Relaxed point defects in Ti5MoN6 (C2/m)

Each is one defect in a periodic cell, named by the atoms that it adds and removes. Nearby atoms may have rearranged, and its site needn't be the most stable one. Unless it was free, the lattice is the bulk crystal's, which may come from another functional.

Os in place of one Ti atom (Mo8N48OsTi39), relaxed in r2SCAN:
96
Lattice="-3.4411 0 9.7811 10.4048 0 0.0003 -5.2024 9.0152 -0.0002" pbc="T T T"
Ti 7.765 1.432 0.045
Os 0.038 3.119 0.03
Ti 5.192 3.052 0.02
Ti 0.007 5.858 -0.001
Ti 5.201 5.973 0.012
Ti 2.566 4.449 0.051
Ti 2.57 7.564 0.065
N 3.434 2.923 1.148
N 8.765 0.018 1.166
N 0.885 1.512 1.198
N 6.038 1.53 1.222
N 6.119 4.514 1.203
N -1.731 6.015 1.192
N 3.457 6.058 1.199
N -4.336 7.482 1.209
N 0.835 7.465 1.201
N -1.723 8.997 1.226
N -1.748 3.016 1.251
N 0.888 4.551 1.335
Ti -0.848 1.501 2.394
Ti 4.306 1.538 2.422
Ti 1.815 3.019 2.438
Mo 4.284 4.478 2.412
Ti -3.412 6.015 2.43
Ti -0.853 7.502 2.437
Ti 4.34 7.577 2.427
Mo 1.826 9.011 2.408
Ti 6.898 3.015 2.458
Ti 1.807 6.085 2.481
Mo -0.919 4.561 2.635
Mo -3.47 8.965 2.564
N -0.071 0.019 3.696
N 5.21 0.015 3.671
N 2.648 1.565 3.686
N 7.833 1.563 3.688
N 0.04 2.95 3.668
N 5.23 2.971 3.706
N -2.707 4.497 3.712
N 2.551 4.519 3.706
N 5.217 6.044 3.661
N 0.073 6.103 3.707
N -2.524 7.43 3.701
N 2.642 7.466 3.711
Ti 3.445 0.009 4.842
Ti 0.905 1.467 4.818
Ti -4.274 7.568 4.813
Ti 6.05 1.469 4.944
Ti -1.716 3.046 4.885
Ti 3.481 3.061 4.915
Ti -4.261 4.522 4.934
Ti 0.828 4.519 4.855
Ti -1.722 5.929 4.906
Ti 3.491 5.951 4.904
Ti 3.461 8.997 4.856
Ti 0.841 7.556 4.955
N 1.754 0.016 6.114
N 7.029 0.013 6.064
N -0.861 1.543 6.093
N 4.328 1.518 6.101
N -3.472 2.951 6.107
N 1.74 2.971 6.083
N -0.73 4.488 6.085
N 4.434 4.523 6.075
N 1.752 6.038 6.125
N -3.515 6.111 6.078
N -6.075 7.494 6.084
N -0.893 7.474 6.089
Mo -2.522 4.567 7.162
Ti -2.592 1.483 7.342
Ti 0.086 2.986 7.328
Ti 5.153 3.031 7.333
Ti -5.231 6.074 7.305
Ti -2.579 7.488 7.345
Ti 2.613 7.574 7.341
Mo 0.082 8.965 7.294
Mo -0.035 0.002 7.415
Ti 2.653 1.521 7.354
Mo 2.712 4.481 7.364
Ti -0.017 6.008 7.37
N -1.691 3.009 8.521
N -4.314 4.519 8.485
N -1.807 0.009 8.599
N 0.943 1.549 8.573
N 6.1 1.574 8.603
N 3.518 2.921 8.628
N 0.862 4.504 8.582
N -1.7 6.015 8.597
N 3.51 6.065 8.585
N -4.269 7.439 8.586
N 0.903 7.445 8.592
N -1.721 8.992 8.557
Ti -0.813 1.427 9.712
Ti 4.378 4.459 9.725
Ti -6.014 7.565 9.716
Ti 1.729 9.012 9.729
Ti 1.741 0.001 9.753

Os in place of one Mo atom (Mo7N48OsTi40), relaxed in r2SCAN:
96
Lattice="-3.4411 0 9.7811 10.4048 0 0.0003 -5.2024 9.0152 -0.0002" pbc="T T T"
Ti 7.78 1.441 0.047
Ti 2.609 1.46 0.031
Ti -0.044 3.042 0.044
Ti -0.043 5.975 0.045
Ti -2.621 7.577 0.039
Ti 2.606 7.558 0.035
Ti 5.245 0.019 0.053
Ti -5.16 8.999 0.053
N 0.963 4.509 1.15
N 8.732 0.004 1.217
N 0.849 1.575 1.212
N 6.037 1.588 1.161
N 3.452 2.948 1.192
N -1.744 3.016 1.236
N 6.069 4.509 1.234
N -1.745 6.003 1.234
N 3.452 6.07 1.194
N -4.365 7.43 1.159
N 0.848 7.443 1.213
N -1.677 9.013 1.219
Mo 6.907 0.026 2.384
Ti 4.41 1.501 2.445
Ti 6.919 2.972 2.435
Os -0.731 4.511 2.417
Ti -3.484 6.045 2.435
Ti 4.411 7.52 2.446
Mo -3.504 8.992 2.389
Ti -0.859 1.47 2.463
Ti 1.76 3.052 2.46
Mo 4.222 4.508 2.458
Ti 1.758 5.966 2.46
Ti -0.861 7.545 2.462
N -2.538 4.509 3.637
N -0.026 0.003 3.706
N 5.18 0.001 3.702
N 2.621 1.522 3.663
N 7.831 1.532 3.697
N 0.019 2.952 3.687
N 5.247 2.993 3.684
N 2.514 4.51 3.726
N 5.247 6.024 3.682
N 0.02 6.068 3.689
N -2.573 7.486 3.697
N 2.621 7.496 3.663
Ti 3.514 3.067 4.823
Ti 0.837 4.509 4.841
Ti 3.515 5.952 4.823
Ti 3.515 0.007 4.94
Ti 0.899 1.437 4.933
Ti 6.07 1.451 4.929
Ti -4.295 4.51 4.916
Ti -4.331 7.567 4.922
Ti 0.897 7.582 4.938
Ti -6.891 9.01 4.94
Ti -1.758 3.043 4.961
Ti -1.758 5.975 4.962
N 1.821 0.011 6.107
N -0.869 1.566 6.1
N 4.317 1.588 6.06
N -3.497 2.95 6.095
N 1.733 2.97 6.089
N -0.765 4.509 6.065
N 4.361 4.509 6.122
N 1.733 6.048 6.091
N -3.498 6.069 6.093
N -6.086 7.43 6.059
N -0.87 7.453 6.101
N 1.825 9.007 6.105
Mo -2.538 4.51 7.234
Mo 5.214 0.018 7.267
Ti -2.607 1.502 7.334
Ti 0.024 3.032 7.334
Ti 5.218 2.992 7.339
Ti -5.185 6.025 7.339
Ti 0.022 5.987 7.334
Ti -2.608 7.513 7.334
Mo -5.198 9 7.272
Ti 2.678 1.512 7.355
Mo 2.561 4.508 7.405
Ti 2.679 7.508 7.356
N -1.738 0.012 8.582
N 0.903 1.522 8.56
N 6.112 1.533 8.6
N 3.54 2.949 8.58
N -1.705 2.973 8.572
N -4.312 4.509 8.561
N 0.806 4.51 8.595
N -1.705 6.045 8.573
N 3.539 6.068 8.578
N -4.292 7.485 8.6
N 0.903 7.496 8.56
N -1.734 9.007 8.579
Ti 1.802 3.058 9.716
Ti 4.308 4.509 9.71
Ti 1.803 5.961 9.717
Ti -0.791 4.509 9.775

Os in place of one N atom (Mo8N47OsTi40), relaxed in r2SCAN:
96
Lattice="-3.4411 0 9.7811 10.4048 0 0.0003 -5.2024 9.0152 -0.0002" pbc="T T T"
Ti 2.609 1.462 0.018
Ti 5.202 3.054 0.004
Ti -2.598 4.504 0.005
Ti 2.604 4.511 0.005
Ti 0 5.961 0.003
Ti -2.593 7.553 0.018
Ti 0.059 0 0.097
N 3.653 0 1.12
N -1.809 3.014 1.107
N 3.394 6.002 1.108
N 8.684 0 1.202
N 6.075 1.549 1.194
N 0.846 1.575 1.193
N 3.459 2.942 1.19
N 0.891 4.496 1.209
N 6.093 4.519 1.209
N -1.744 6.074 1.19
N -4.356 7.44 1.193
N 0.872 7.466 1.194
Mo 1.935 0 2.236
Ti 4.391 1.457 2.44
Ti -0.975 1.729 2.361
Ti 1.752 2.995 2.439
Ti 6.974 3.061 2.439
Mo -0.93 4.511 2.43
Mo 4.272 4.504 2.43
Ti -3.451 6.02 2.439
Ti 1.772 5.955 2.438
Ti 4.228 7.286 2.361
Ti -0.812 7.558 2.44
Mo 6.91 0 2.51
Os 0.017 0 3.596
N 5.134 0 3.721
N 2.665 1.54 3.671
N 7.79 1.595 3.7
N 0.031 3.023 3.71
N 5.23 2.985 3.669
N -2.651 4.53 3.718
N 2.552 4.485 3.718
N 0.028 6.03 3.669
N 5.234 5.992 3.71
N 2.587 7.42 3.699
N -2.537 7.475 3.67
Ti 6.072 1.462 4.848
Ti 0.87 7.553 4.848
Ti 3.493 0 4.944
Ti 8.57 0 4.92
Ti -1.728 3.047 4.919
Ti 3.495 3.049 4.888
Ti -4.299 4.491 4.926
Ti 0.903 4.524 4.926
Ti -1.707 5.966 4.888
Ti 3.474 5.969 4.919
Ti 0.898 1.56 5.044
Ti -4.304 7.455 5.044
N 1.846 0 6.136
N 6.955 0 6.116
N -0.902 1.556 6.147
N 4.332 1.577 6.084
N -3.496 2.933 6.093
N 1.749 2.981 6.143
N -0.78 4.502 6.085
N 4.422 4.513 6.085
N -3.453 6.035 6.143
N 1.706 6.082 6.094
N -0.87 7.438 6.084
N -6.105 7.459 6.147
Mo 5.158 0 7.315
Ti 5.217 3.026 7.339
Mo -2.561 4.493 7.278
Mo 2.642 4.522 7.278
Ti 0.015 5.989 7.338
Mo 0.064 0 7.356
Ti -2.592 1.526 7.36
Ti 2.666 1.484 7.367
Ti -0.016 3.024 7.373
Ti -5.219 5.991 7.373
Ti -2.536 7.531 7.367
Ti 2.61 7.489 7.361
N -1.759 0 8.574
N 3.436 0 8.591
N 6.107 1.52 8.579
N 0.925 1.574 8.573
N -1.694 2.957 8.591
N 3.511 2.985 8.57
N -4.335 4.5 8.567
N 0.867 4.515 8.567
N -1.691 6.03 8.57
N 3.509 6.058 8.591
N -4.277 7.441 8.573
N 0.904 7.495 8.579
Ti 1.74 0 9.706
Ti 4.373 1.439 9.745
Ti -0.83 7.577 9.744
Ti -3.433 3.042 9.778
Ti 1.769 5.973 9.778
